Relaxed point defects in SrLaInS3Se (Pmc21)

Each is one defect in a periodic cell, named by the atoms that it adds and removes. Nearby atoms may have rearranged, and its site needn't be the most stable one. Unless it was free, the lattice is the bulk crystal's, which may come from another functional.

La in place of one Se atom (In12La13S36Se11Sr12, charge +4, atomic moments summing to 0.6 μB), relaxed in r2SCAN+rVV10:
84
Lattice="0 0 11.6082 12.2076 0 0 0 14.7131 0" pbc="T T T"
S 0.018 13.988 0.012
S 4.009 14.19 0.08
S 8.172 14.201 0.119
In 4.06 9.378 0.611
In 8.099 9.359 0.57
In 12.153 9.432 0.619
S 4.052 5.1 0.694
S 8.098 5.119 0.706
La 12.149 1.898 1.056
La 8.139 2.28 1.214
La 4.043 2.29 1.288
Se 2.037 11.145 1.542
Se 6.099 11.206 1.506
Se 10.128 11.176 1.528
S 12.191 4.378 2.449
La 2.087 6.281 2.365
La 10.008 6.241 2.514
La 6.044 6.089 2.562
S 10.156 0.813 2.719
S 6.084 0.903 2.787
S 4.074 8.209 2.905
S 8.015 8.231 2.867
S 12.143 8.175 2.853
Sr 12.146 13.241 2.945
Sr 4.168 13.257 2.903
S 1.978 0.961 3.004
Sr 8.131 13.4 3.076
Se 8.094 4.012 3.941
Se 4.055 3.944 3.981
Sr 10.101 9.668 4.445
Sr 1.975 9.486 4.5
Sr 6.065 9.604 4.511
In 9.945 2.127 4.945
La 1.053 3.253 4.948
In 6.144 2.114 5.012
S 2.086 12.408 5.017
S 6.111 12.414 5.038
S 10.225 12.475 5.052
S 1.77 6.274 5.335
In 2.25 0.164 5.405
S 9.916 6.88 5.424
S 5.942 6.782 5.523
S 8.129 0.704 5.923
S 12.195 0.68 5.995
S 4.458 0.508 6.165
In 7.953 5.484 6.33
In 4.094 5.24 6.472
In 11.87 6.021 6.6
S 3.971 9.628 6.606
S 12.184 9.616 6.613
S 8.098 9.737 6.634
La 8.162 12.565 6.986
La 4.191 12.405 7.129
La 12.161 12.462 7.099
Se 10.714 3.735 7.212
Se 6.284 3.582 7.319
Se 2.393 3.425 7.544
La 6.075 8.726 8.453
La 10.097 8.854 8.543
S 2.061 13.801 8.532
S 4.021 6.685 8.607
S 8.118 6.674 8.611
La 2.027 8.837 8.584
S 10.185 13.852 8.613
S 6.153 13.754 8.699
Sr 8.106 1.302 8.934
Sr 0.062 1.378 8.868
S 12.18 6.81 8.894
Sr 4.096 1.261 9.04
Se 12.188 10.82 9.842
Se 4.017 10.819 9.87
Se 8.156 10.824 9.875
Sr 2.105 5.138 10.09
Sr 10.051 5.2 10.113
Sr 6.068 5.178 10.18
S 10.184 2.422 10.761
S 2.011 2.37 10.911
S 6.086 2.355 10.893
In 2.089 12.686 10.889
In 10.086 12.729 10.91
In 6.124 12.894 11.058
S 1.958 7.914 11.443
S 6.056 7.983 11.368
S 10.178 7.902 11.455

La in place of one Sr atom (In12La13S36Se12Sr11, charge +1), loosely relaxed in r2SCAN+rVV10:
84
Lattice="0 0 11.6082 12.2076 0 0 0 14.7131 0" pbc="T T T"
S 0.013 14.126 0.121
S 4.055 14.129 0.122
S 8.138 14.122 0.125
In 4.076 9.359 0.602
In 8.14 9.36 0.606
In 12.202 9.358 0.603
S 0.036 5.059 0.763
S 4.03 5.06 0.761
S 8.139 5.05 0.812
La 4.077 2.212 1.259
La 8.136 2.213 1.253
La 12.203 2.208 1.257
Se 2.034 11.139 1.547
Se 6.101 11.166 1.554
Se 10.173 11.166 1.553
La 2.035 6.021 2.696
La 6.108 6.031 2.657
La 10.167 6.034 2.657
S 2.037 0.878 2.819
S 6.102 0.889 2.842
S 10.174 0.89 2.839
S 0.003 8.107 2.872
S 4.066 8.107 2.871
S 8.136 8.111 2.884
Sr 4.072 13.368 3.092
Sr 8.137 13.372 3.098
Sr 12.204 13.369 3.092
Se 0.014 3.91 4.012
Se 4.052 3.908 4.015
Se 8.137 3.908 4.037
Sr 2.035 9.551 4.471
Sr 6.103 9.552 4.473
Sr 10.173 9.552 4.472
In 2.035 1.953 5.146
S 2.035 12.398 5.057
S 6.1 12.401 5.07
S 10.175 12.402 5.069
In 6.109 1.948 5.167
In 10.168 1.948 5.165
S 2.034 6.744 5.616
S 6.095 6.745 5.597
S 10.186 6.746 5.598
S 0.01 0.607 5.931
S 4.059 0.607 5.93
S 8.139 0.599 5.942
In 4.074 5.349 6.405
In 12.204 5.346 6.405
In 8.142 5.359 6.401
S 12.202 9.649 6.614
S 4.076 9.654 6.613
S 8.137 9.654 6.616
La 0.006 12.492 7.049
La 4.065 12.495 7.05
La 8.138 12.49 7.055
Se 2.036 3.565 7.401
Se 6.095 3.555 7.356
Se 10.184 3.552 7.357
La 2.039 8.744 8.455
La 6.107 8.705 8.476
La 10.167 8.705 8.475
S 2.035 13.827 8.645
S 6.102 13.816 8.644
S 10.176 13.816 8.642
S 0.029 6.586 8.71
S 4.039 6.583 8.713
S 8.136 6.607 8.671
Sr 4.08 1.326 8.895
Sr 8.138 1.321 8.914
Sr 12.197 1.325 8.896
Se 0 10.797 9.843
Se 4.075 10.802 9.844
Se 8.142 10.794 9.845
La 2.032 5.166 10.288
Sr 6.131 5.157 10.265
Sr 10.145 5.158 10.263
S 2.036 2.367 10.85
S 6.099 2.319 10.874
S 10.176 2.318 10.875
In 2.036 12.745 10.963
In 6.1 12.769 10.974
In 10.174 12.767 10.971
S 2.035 7.931 11.37
S 6.101 7.956 11.408
S 10.179 7.957 11.408

In in place of one S atom (In13La12S35Se12Sr12, charge +1), relaxed in r2SCAN+rVV10:
84
Lattice="0 0 11.6082 12.2076 0 0 0 14.7131 0" pbc="T T T"
S 4.047 14.113 0.119
S 8.117 14.111 0.13
S 12.193 14.154 0.148
In 8.135 9.369 0.607
S 4.036 5.074 0.695
In 4.057 9.378 0.671
In 12.157 9.387 0.695
S 8.119 5.066 0.765
S 12.185 5.064 0.775
La 4.082 2.193 1.189
La 8.121 2.236 1.273
La 12.201 2.235 1.264
Se 2.025 11.183 1.573
Se 6.077 11.152 1.587
Se 10.165 11.189 1.606
La 2.075 6.066 2.465
La 6.139 6.097 2.526
La 10.193 6.045 2.632
S 6.12 0.768 2.781
S 10.173 0.858 2.814
S 2.031 0.921 2.857
S 8.188 8.162 2.86
S 0.041 8.098 2.966
S 4.032 8.109 2.986
Sr 8.125 13.332 3.097
Sr 4.042 13.375 3.091
Sr 12.183 13.399 3.108
Se 4.512 3.774 3.713
Se 8.442 3.855 4.003
Se 0.324 4.09 4.072
Sr 6.12 9.553 4.484
Sr 10.183 9.555 4.519
Sr 1.985 9.688 4.468
In 6.007 1.827 5.094
In 9.986 1.879 5.145
S 6.047 12.387 5.093
S 10.139 12.396 5.086
S 1.996 12.473 5.087
In 1.864 1.94 5.192
S 6.403 6.745 5.447
S 10.271 6.744 5.609
S 8.032 0.53 5.943
S 12.059 0.616 5.929
S 3.954 0.639 5.961
In 4.575 5.066 6.061
In 2.536 6.804 6.291
In 8.271 5.358 6.392
In 12.022 5.148 6.553
S 3.992 9.601 6.607
S 8.126 9.661 6.635
S 0.01 9.692 6.67
La 4.028 12.492 7.062
La 8.101 12.473 7.076
La 12.157 12.513 7.068
Se 6.23 3.473 7.338
Se 1.893 3.534 7.413
Se 10.095 3.489 7.418
La 6.064 8.712 8.493
La 10.146 8.71 8.492
S 3.921 6.762 8.643
S 2 13.825 8.644
S 8.115 6.618 8.675
S 12.173 6.632 8.697
La 1.961 8.908 8.724
S 6.06 13.802 8.652
S 10.134 13.804 8.666
Sr 4.045 1.321 8.918
Sr 12.167 1.325 8.933
Sr 8.117 1.266 8.964
Se 4.085 10.833 9.875
Se 8.092 10.794 9.875
Se 12.132 10.874 9.923
Sr 1.999 5.15 10.203
Sr 6.051 5.169 10.184
Sr 10.14 5.155 10.266
S 6.107 2.334 10.839
S 2.002 2.305 10.868
S 10.153 2.309 10.899
In 6.089 12.748 10.987
In 1.995 12.803 10.984
In 10.166 12.783 11.012
S 6.058 7.953 11.441
S 10.182 7.97 11.429
S 1.992 7.962 11.532

In in place of one S atom (In13La12S35Se12Sr12, charge +3), loosely relaxed in r2SCAN+rVV10:
84
Lattice="0 0 11.6082 12.2076 0 0 0 14.7131 0" pbc="T T T"
S 8.139 14.113 0.133
S 4.099 14.151 0.12
S 12.176 14.156 0.122
In 8.137 9.33 0.579
S 4.072 5.062 0.733
S 12.202 5.065 0.735
In 4.109 9.379 0.652
In 12.159 9.385 0.659
S 8.134 5.063 0.786
La 4.07 2.234 1.223
La 8.138 2.24 1.249
La 12.203 2.237 1.221
Se 2.032 11.197 1.481
Se 6.105 11.146 1.568
Se 10.161 11.151 1.576
La 2.033 6.083 2.461
La 6.101 6.044 2.61
La 10.171 6.045 2.607
S 2.033 0.929 2.818
S 6.099 0.906 2.834
S 10.178 0.909 2.836
S 0.032 8.114 2.943
S 4.032 8.117 2.943
S 8.135 8.121 2.871
Sr 4.086 13.415 3.075
Sr 8.137 13.363 3.107
Sr 12.189 13.416 3.077
Se 0.072 4.089 3.995
Se 3.997 4.094 3.991
Se 8.13 3.855 4.089
Sr 2.028 9.814 4.294
Sr 6.09 9.544 4.474
Sr 10.182 9.547 4.475
S 2.035 12.546 5.049
In 2.035 1.951 5.124
S 6.083 12.375 5.072
S 10.19 12.378 5.072
In 6.194 1.839 5.168
In 10.092 1.85 5.167
S 6.106 6.728 5.615
S 10.171 6.734 5.599
S 8.144 0.486 5.973
S 4.078 0.664 5.953
S 12.201 0.664 5.953
In 2.089 7 6.136
In 11.863 5.019 6.446
In 8.145 5.385 6.386
In 4.439 4.982 6.45
S 0.164 9.589 6.6
S 3.894 9.58 6.594
S 8.136 9.611 6.593
La 4.07 12.491 7.031
La 12.206 12.492 7.029
La 8.138 12.43 7.074
Se 2.044 3.674 7.238
Se 6.235 3.417 7.43
Se 10.063 3.433 7.418
La 6.094 8.682 8.429
La 10.176 8.688 8.433
S 0.14 6.62 8.467
S 3.914 6.621 8.458
S 2.034 13.797 8.635
S 6.098 13.77 8.646
S 10.179 13.771 8.648
S 8.138 6.592 8.67
La 2.025 9.035 8.82
Sr 4.09 1.27 8.946
Sr 12.187 1.272 8.945
Sr 8.139 1.198 9.01
Se 8.136 10.752 9.83
Se 4.17 10.841 9.856
Se 12.099 10.841 9.864
Sr 2.03 5.149 10.206
Sr 6.094 5.155 10.24
Sr 10.182 5.156 10.24
S 2.034 2.316 10.826
S 6.107 2.318 10.875
S 10.167 2.318 10.872
In 6.122 12.742 10.984
In 10.157 12.742 10.987
In 2.032 12.893 10.997
S 6.069 7.941 11.381
S 10.205 7.942 11.391
S 2.032 7.948 11.486

In in place of one S atom (In13La12S35Se12Sr12, charge +5), relaxed in r2SCAN+rVV10:
84
Lattice="0 0 11.6082 12.2076 0 0 0 14.7131 0" pbc="T T T"
S 0 14.125 0.099
S 4.063 14.136 0.159
S 8.14 14.137 0.16
In 0.001 9.578 0.387
In 4.108 9.38 0.622
In 8.1 9.384 0.624
S 4.115 5.061 0.73
S 8.092 5.063 0.726
S 0 5.139 0.753
La 4.076 2.229 1.223
La 8.134 2.231 1.22
La -0.001 2.255 1.237
Se 1.958 11.134 1.582
Se 10.238 11.139 1.579
Se 6.1 11.188 1.566
La 2.158 5.999 2.454
La 10.048 5.996 2.454
La 6.104 6.077 2.559
S 2.023 0.839 2.769
S 10.184 0.844 2.773
S 6.106 0.914 2.817
S 4.085 8.149 2.859
S 8.123 8.15 2.858
Sr 12.206 13.335 3.014
Sr 4.109 13.388 3.109
Sr 8.099 13.387 3.111
Se -0.001 4.199 3.749
Se 4.007 3.878 4.034
Se 8.187 3.883 4.031
Sr 6.105 9.562 4.501
Sr 2.19 9.731 4.459
Sr 10.019 9.73 4.459
In 2.36 1.778 5.03
In 9.844 1.787 5.034
In 6.101 2.025 5.095
S 6.102 12.377 5.083
S 2.006 12.536 5.085
S 10.201 12.535 5.086
S 2.161 6.863 5.272
S 10.048 6.858 5.272
S 6.103 6.755 5.494
S 4.215 0.54 5.99
S 7.989 0.542 5.988
S 0.002 1.017 5.984
In 0.005 3.634 6.237
In 0 6.949 6.283
In 4.153 5.389 6.396
In 8.053 5.391 6.398
S 0 9.587 6.487
S 4.059 9.682 6.661
S 8.152 9.68 6.662
La 0 12.531 7.019
La 4.08 12.492 7.067
La 8.127 12.493 7.065
Se 6.106 3.568 7.321
Se 2.272 3.556 7.388
Se 9.94 3.552 7.379
La 6.106 8.746 8.508
S 4.033 6.67 8.636
S 8.175 6.669 8.637
La 2.106 8.84 8.616
La 10.105 8.841 8.62
S 2.027 13.815 8.615
S 10.179 13.814 8.616
S -0.001 6.744 8.713
S 6.104 13.761 8.683
Sr 4.089 1.265 8.973
Sr 8.117 1.264 8.975
Sr 0 1.213 9.09
Se 0.002 10.877 9.714
Se 4.03 10.835 9.921
Se 8.174 10.834 9.92
Sr 2.043 5.166 10.214
Sr 6.103 5.155 10.169
Sr 10.165 5.165 10.213
S 2.032 2.344 10.876
S 6.102 2.32 10.864
S 10.176 2.345 10.873
In 2.068 12.824 10.973
In 6.102 12.801 11.026
In 10.137 12.828 10.976
S 6.107 7.957 11.382
S 1.961 7.963 11.557
S 10.252 7.963 11.564

In in place of one S atom (In13La12S35Se12Sr12, charge -1), relaxed in r2SCAN+rVV10:
84
Lattice="0 0 11.6082 12.2076 0 0 0 14.7131 0" pbc="T T T"
S 4.088 14.112 0.131
S 8.14 14.101 0.123
S 12.194 14.128 0.138
In 8.127 9.357 0.633
S 0.005 5.084 0.701
S 4.045 5.082 0.69
S 8.132 5.072 0.739
In 4.069 9.354 0.705
In 12.184 9.357 0.71
La 4.076 2.213 1.184
La 8.136 2.239 1.212
La 12.204 2.224 1.203
Se 2.029 11.188 1.6
Se 6.091 11.164 1.619
Se 10.179 11.174 1.62
La 2.033 5.977 2.5
La 6.103 6.011 2.605
La 10.171 6.007 2.623
S 2.04 0.895 2.818
S 6.126 0.851 2.777
S 10.154 0.865 2.784
S 8.132 8.127 2.866
S 0.041 8.063 2.996
S 4.018 8.063 2.994
Sr 4.073 13.413 3.114
Sr 8.141 13.362 3.093
Sr 12.2 13.42 3.115
Se 0.015 3.849 3.822
Se 4.112 3.821 3.787
Se 8.157 3.848 3.966
Sr 6.107 9.536 4.498
Sr 10.158 9.536 4.501
Sr 2.025 9.661 4.515
In 6.145 1.901 5.092
In 10.143 1.929 5.098
S 6.112 12.39 5.057
S 10.164 12.389 5.062
S 2.031 12.462 5.075
In 2.029 1.974 5.167
S 6.232 6.737 5.481
S 10.077 6.748 5.506
S 8.147 0.549 5.901
S 4.108 0.573 5.867
S 12.165 0.575 5.871
In 4.299 5.141 6.241
In 12.055 5.22 6.325
In 2.126 6.837 6.305
In 8.156 5.379 6.371
S 4.069 9.714 6.644
S 8.128 9.665 6.638
S 12.193 9.72 6.653
La 4.086 12.523 7.039
La 8.135 12.472 7.047
La 12.188 12.525 7.044
Se 6.189 3.505 7.322
Se 10.118 3.517 7.33
Se 2.062 3.224 7.527
La 6.061 8.721 8.491
La 10.188 8.717 8.498
S 6.121 13.804 8.645
S 10.155 13.807 8.644
S 8.122 6.628 8.667
S 3.967 6.782 8.681
La 2.012 8.955 8.726
S 2.034 13.786 8.655
S 0.04 6.8 8.76
Sr 0.001 1.318 8.873
Sr 4.071 1.301 8.882
Sr 8.143 1.309 8.885
Se 8.125 10.816 9.89
Se 4.127 10.861 9.923
Se 12.128 10.872 9.932
Sr 2.019 5.158 10.137
Sr 6.06 5.194 10.197
Sr 10.188 5.197 10.208
S 6.121 2.338 10.812
S 10.158 2.336 10.825
S 2.031 2.301 10.861
In 6.115 12.725 10.979
In 10.173 12.741 10.984
In 2.03 12.801 11.007
S 6.072 7.966 11.445
S 2.023 7.962 11.541
S 10.174 7.979 11.457

In in place of one S atom (In13La12S35Se12Sr12, charge -3), relaxed in r2SCAN+rVV10:
84
Lattice="0 0 11.6082 12.2076 0 0 0 14.7131 0" pbc="T T T"
S 0.004 14.131 0.138
S 4.128 14.181 0.117
S 8.085 14.187 0.095
In 4.073 9.358 0.627
In 8.151 9.351 0.629
In 0.034 9.496 0.576
S 0.003 5.009 0.789
S 4.122 5.026 0.754
S 8.093 5.02 0.754
La 4.067 2.217 1.245
La 8.133 2.216 1.236
La 0.001 2.203 1.251
Se 6.122 11.157 1.574
Se 2.223 11.312 1.637
Se 10.013 11.314 1.617
La 6.109 6.033 2.623
La 2.096 5.807 2.664
La 10.104 5.804 2.683
S 2.031 0.855 2.835
S 6.102 0.888 2.82
S 10.173 0.856 2.827
S 4.081 8.08 2.873
S 8.113 8.081 2.885
In 12.176 8.052 2.901
Sr 0.001 13.299 3.071
Sr 4.089 13.41 3.113
Sr 8.116 13.409 3.106
Se 8.09 3.837 4.04
Se 4.084 3.851 4.045
Se 12.203 3.791 4.057
Sr 6.094 9.519 4.466
Sr 2.148 9.593 4.522
Sr 10.02 9.609 4.532
S 2.046 12.429 5.105
S 6.104 12.38 5.068
S 10.158 12.438 5.104
In 2.025 1.943 5.171
In 10.177 1.934 5.167
In 6.114 1.985 5.172
S 2.022 6.704 5.52
S 6.108 6.714 5.538
S 10.171 6.699 5.525
S 4.069 0.593 5.95
S 8.142 0.577 5.959
S 12.205 0.566 5.959
In 4.069 5.339 6.409
In 8.133 5.341 6.414
In 12.204 5.357 6.406
S 4.1 9.669 6.642
S 12.189 9.652 6.61
S 8.09 9.664 6.652
La 0.002 12.491 7.062
La 4.082 12.512 7.073
La 8.126 12.509 7.075
Se 1.987 3.508 7.419
Se 10.197 3.524 7.399
Se 6.126 3.527 7.459
La 2.034 8.713 8.486
La 6.101 8.691 8.498
La 10.16 8.724 8.501
S 2.044 13.836 8.639
S 6.103 13.863 8.625
S 4.063 6.606 8.658
S 8.145 6.607 8.665
S 12.203 6.612 8.68
S 10.167 13.828 8.65
Sr 0.002 1.33 8.916
Sr 4.072 1.365 8.899
Sr 8.132 1.358 8.907
Se 0.018 10.851 9.825
Se 4.115 10.864 9.827
Se 8.091 10.861 9.828
Sr 6.107 5.168 10.234
Sr 2.043 5.17 10.28
Sr 10.17 5.174 10.285
S 2.044 2.301 10.866
S 6.095 2.335 10.864
S 10.167 2.305 10.859
In 6.104 12.746 10.956
In 2.089 12.796 10.998
In 10.132 12.806 11.003
S 2.151 7.987 11.276
S 10.089 7.99 11.291
S 6.111 7.983 11.384

In in place of one S atom (In13La12S35Se12Sr12, charge +2, atomic moments summing to 0.6 μB), loosely relaxed in r2SCAN+rVV10:
84
Lattice="0 0 11.6082 12.2076 0 0 0 14.7131 0" pbc="T T T"
S 4.07 14.131 0.119
S 8.118 14.107 0.133
S 12.165 14.146 0.132
In 8.137 9.339 0.605
S 4.065 5.066 0.73
In 4.08 9.373 0.658
In 12.16 9.381 0.682
S 8.127 5.064 0.791
S 12.201 5.057 0.777
La 4.068 2.217 1.214
La 12.2 2.228 1.232
La 8.133 2.238 1.252
Se 2.03 11.196 1.531
Se 6.083 11.143 1.58
Se 10.156 11.164 1.602
La 2.056 6.066 2.489
La 6.116 6.034 2.615
La 10.182 6.032 2.644
S 2.02 0.915 2.826
S 6.106 0.859 2.808
S 10.172 0.909 2.835
S 8.152 8.119 2.881
S 0.029 8.102 2.957
S 4.027 8.108 2.981
Sr 4.064 13.398 3.082
Sr 8.125 13.36 3.108
Sr 12.171 13.416 3.095
Se 4.182 3.877 3.889
Se 8.248 3.871 4.056
Se 0.191 4.118 4.068
Sr 1.977 9.786 4.358
Sr 6.112 9.541 4.476
Sr 10.175 9.552 4.499
In 1.959 1.935 5.145
In 6.086 1.851 5.122
S 6.062 12.377 5.082
S 10.156 12.394 5.078
S 2.012 12.53 5.066
In 10.027 1.876 5.174
S 6.188 6.707 5.576
S 10.216 6.751 5.618
S 12.127 0.645 5.939
S 8.077 0.51 5.956
S 4.021 0.633 5.955
In 2.633 7.068 6.132
In 4.436 4.93 6.341
In 8.203 5.389 6.396
In 11.986 5.117 6.52
S 3.96 9.592 6.582
S 8.123 9.629 6.617
S 0.062 9.676 6.635
La 4.041 12.497 7.046
La 12.178 12.509 7.049
La 8.119 12.447 7.076
Se 2.026 3.58 7.321
Se 6.242 3.422 7.396
Se 10.099 3.474 7.411
La 6.088 8.693 8.476
La 10.167 8.697 8.455
S 0.049 6.611 8.597
S 3.941 6.691 8.562
S 2.014 13.812 8.645
S 6.077 13.779 8.65
S 8.132 6.602 8.685
S 10.155 13.79 8.657
La 1.974 8.947 8.753
Sr 4.066 1.287 8.939
Sr 12.182 1.302 8.934
Sr 8.125 1.225 8.988
Se 4.122 10.823 9.851
Se 8.125 10.775 9.86
Se 12.125 10.852 9.903
Sr 2.022 5.155 10.217
Sr 6.085 5.168 10.234
Sr 10.17 5.163 10.267
S 2.019 2.314 10.849
S 6.103 2.327 10.862
S 10.159 2.314 10.879
In 6.096 12.731 10.983
In 10.142 12.742 10.995
In 2.004 12.849 10.994
S 6.065 7.947 11.425
S 10.193 7.957 11.415
S 2.015 7.952 11.51

In in place of one S atom (In13La12S35Se12Sr12, charge -2, atomic moments summing to 0.5 μB), relaxed in r2SCAN+rVV10:
84
Lattice="0 0 11.6082 12.2076 0 0 0 14.7131 0" pbc="T T T"
S 0.004 14.135 0.143
S 4.12 14.179 0.106
S 8.094 14.181 0.099
In 0.024 9.467 0.497
In 4.074 9.362 0.625
In 8.146 9.358 0.627
S 4.111 5.027 0.772
S 8.09 5.024 0.769
S 12.205 5.056 0.826
La 4.06 2.212 1.245
La 8.144 2.21 1.239
La 0.004 2.208 1.255
Se 6.116 11.159 1.562
Se 2.224 11.306 1.627
Se 10.006 11.31 1.625
La 6.1 6.042 2.616
La 2.11 5.808 2.698
La 10.083 5.8 2.694
S 2.032 0.859 2.833
S 6.104 0.893 2.836
S 10.178 0.86 2.829
In 12.19 8.098 2.845
S 4.071 8.079 2.875
S 8.125 8.078 2.881
Sr 0 13.312 3.079
Sr 4.086 13.401 3.113
Sr 8.12 13.399 3.109
Se 4.096 3.848 4.058
Se 8.088 3.832 4.053
Se 12.202 3.807 4.056
Sr 6.098 9.523 4.462
Sr 2.155 9.599 4.53
Sr 10.034 9.599 4.539
S 2.049 12.427 5.104
S 6.103 12.377 5.075
S 10.159 12.429 5.105
In 2.025 1.939 5.172
In 6.109 1.948 5.174
In 10.181 1.933 5.17
S 2.028 6.709 5.548
S 6.106 6.708 5.539
S 10.17 6.704 5.539
S 4.077 0.587 5.949
S 8.135 0.58 5.95
S 12.205 0.566 5.964
In 4.069 5.349 6.405
In 8.135 5.348 6.408
In 12.203 5.351 6.418
S 4.112 9.665 6.643
S 8.084 9.663 6.649
S 12.2 9.651 6.608
La 0.002 12.498 7.065
La 4.078 12.509 7.076
La 8.134 12.506 7.076
Se 2.018 3.526 7.41
Se 6.122 3.517 7.397
Se 10.183 3.533 7.397
La 2.047 8.708 8.474
La 6.101 8.693 8.509
La 10.155 8.712 8.486
S 6.106 13.857 8.625
S 4.076 6.588 8.654
S 8.128 6.592 8.657
S 12.202 6.609 8.682
S 2.039 13.837 8.653
S 10.172 13.834 8.659
Sr 0.002 1.339 8.915
Sr 4.07 1.354 8.908
Sr 8.135 1.352 8.912
Se 0.004 10.869 9.812
Se 4.1 10.862 9.828
Se 8.108 10.859 9.831
Sr 6.101 5.155 10.237
Sr 2.036 5.177 10.284
Sr 10.165 5.177 10.285
S 2.039 2.315 10.868
S 6.098 2.33 10.869
S 10.172 2.316 10.866
In 6.106 12.745 10.95
In 2.079 12.8 11.005
In 10.138 12.803 11.01
S 2.165 7.985 11.258
S 10.059 7.981 11.269
S 6.108 7.975 11.393

In in place of one Se atom (In13La12S36Se11Sr12, charge +1), loosely relaxed in r2SCAN+rVV10:
84
Lattice="0 0 11.6082 12.2076 0 0 0 14.7131 0" pbc="T T T"
S 4.044 14.125 0.105
S 8.117 14.123 0.147
S 12.195 14.134 0.109
In 8.129 9.36 0.632
In 12.171 9.38 0.635
S 12.197 5.084 0.714
In 4.061 9.369 0.661
S 4.028 5.055 0.792
S 8.127 5.051 0.811
La 4.048 2.204 1.238
La 12.193 2.255 1.248
La 8.121 2.22 1.316
Se 2.016 11.174 1.586
Se 6.073 11.179 1.603
Se 10.16 11.183 1.584
La 1.969 6.081 2.54
La 6.083 6.071 2.628
La 10.143 6.08 2.567
S 2.003 0.823 2.808
S 6.086 0.828 2.833
S 10.189 0.854 2.824
S 4.04 8.122 2.933
S 8.106 8.17 2.903
S 12.174 8.164 2.887
Sr 4.064 13.331 3.072
Sr 12.182 13.327 3.063
Sr 8.124 13.371 3.108
Se 4.383 3.813 3.853
Se 12.007 3.981 3.868
Se 8.202 3.908 4.068
Sr 2.01 9.525 4.507
Sr 6.081 9.554 4.527
Sr 10.145 9.614 4.464
In 6.126 1.99 5.136
In 10.149 2.046 5.09
S 2.024 12.4 5.08
S 6.082 12.393 5.077
S 10.161 12.411 5.069
In 1.94 1.438 5.232
S 1.844 6.512 5.454
S 9.966 6.887 5.53
S 6.181 6.757 5.626
In 2.563 3.992 5.858
S 12.034 0.499 6.027
S 8.156 0.654 5.96
S 4.159 0.557 6.07
In 11.888 5.61 6.286
In 8.174 5.331 6.45
S -0.001 9.608 6.624
S 4.025 9.598 6.652
S 8.133 9.699 6.655
In 4.57 5.387 6.91
La 8.127 12.51 7.03
La 4.071 12.444 7.073
La 12.18 12.432 7.065
Se 10.44 3.613 7.35
Se 6.443 3.485 7.534
La 10.158 8.722 8.506
S 0.009 6.615 8.645
La 2.017 8.766 8.573
La 6.129 8.774 8.554
S 2.016 13.772 8.644
S 8.136 6.635 8.704
S 6.114 13.739 8.682
S 10.149 13.745 8.676
S 4.107 6.774 8.931
Sr 4.133 1.165 9.029
Sr 8.133 1.23 9.009
Sr 12.127 1.185 9.009
Se 4.057 10.807 9.89
Se 8.145 10.798 9.9
Se 12.2 10.8 9.87
Sr 10.157 5.148 10.236
Sr 2.028 5.23 10.274
Sr 6.132 5.158 10.332
S 2.019 2.379 10.693
S 6.101 2.3 10.921
S 10.139 2.313 10.892
In 2.011 12.739 10.99
In 6.095 12.733 11.022
In 10.142 12.759 11.015
S 10.16 7.959 11.428
S 2.012 7.98 11.469
S 6.1 7.972 11.474

In in place of one Se atom (In13La12S36Se11Sr12, charge +3), loosely relaxed in r2SCAN+rVV10:
84
Lattice="0 0 11.6082 12.2076 0 0 0 14.7131 0" pbc="T T T"
S 0.007 14.141 0.068
S 4.069 14.14 0.067
S 8.143 14.15 0.17
In 8.14 9.335 0.575
In 4.08 9.358 0.635
In 12.196 9.358 0.637
S 4.07 5.054 0.839
S 8.139 5.076 0.831
S 12.206 5.056 0.84
La 0.003 2.235 1.273
La 4.069 2.232 1.274
La 8.14 2.247 1.311
Se 2.033 11.168 1.576
Se 6.111 11.169 1.551
Se 10.163 11.168 1.552
La 2.033 6.064 2.635
La 6.113 6.108 2.618
La 10.163 6.105 2.622
S 2.036 0.74 2.761
S 6.064 0.899 2.863
S 10.216 0.897 2.86
S 0.005 8.144 2.928
S 4.059 8.143 2.927
S 8.138 8.185 2.859
Sr 4.146 13.238 2.914
Sr 12.131 13.239 2.914
Sr 8.139 13.408 3.117
Se 8.132 3.948 4.089
Se 4.081 3.973 4.098
Se 12.186 3.966 4.095
Sr 2.034 9.577 4.488
Sr 6.117 9.64 4.461
Sr 10.157 9.643 4.461
In 6.161 2.063 5.116
In 10.124 2.069 5.111
S 2.033 12.538 5.053
S 6.072 12.465 5.069
S 10.205 12.466 5.067
In 2.035 0.426 5.181
S 2.027 6.585 5.646
S 6.276 6.895 5.555
S 9.997 6.899 5.555
S 8.144 0.702 5.994
In 2.029 3.529 6.052
S 4.204 0.656 6.172
S 12.07 0.651 6.17
In 4.366 5.643 6.392
In 11.904 5.652 6.401
In 8.139 5.345 6.497
S 0.019 9.652 6.607
S 4.047 9.654 6.606
S 8.136 9.733 6.64
La 8.141 12.545 7.012
La 4.125 12.459 7.125
La 12.15 12.456 7.125
Se 6.028 3.62 7.367
Se 10.256 3.624 7.367
La 6.116 8.738 8.49
La 10.156 8.738 8.491
La 2.035 8.752 8.512
S 2.034 13.801 8.606
S 0.006 6.619 8.703
S 4.055 6.613 8.697
S 8.136 6.636 8.719
S 6.146 13.792 8.67
S 10.134 13.793 8.671
Sr 8.139 1.318 8.99
Sr 4.119 1.212 9.096
Sr 12.16 1.213 9.096
Se 0.007 10.808 9.869
Se 4.061 10.808 9.866
Se 8.139 10.806 9.876
Sr 2.032 5.231 10.339
Sr 6.103 5.169 10.295
Sr 10.169 5.168 10.297
S 2.037 2.386 10.8
S 6.118 2.334 10.935
S 10.161 2.334 10.934
In 2.039 12.726 10.949
In 6.146 12.762 10.995
In 10.144 12.758 10.994
S 2.036 7.983 11.438
S 6.085 7.958 11.418
S 10.193 7.957 11.419
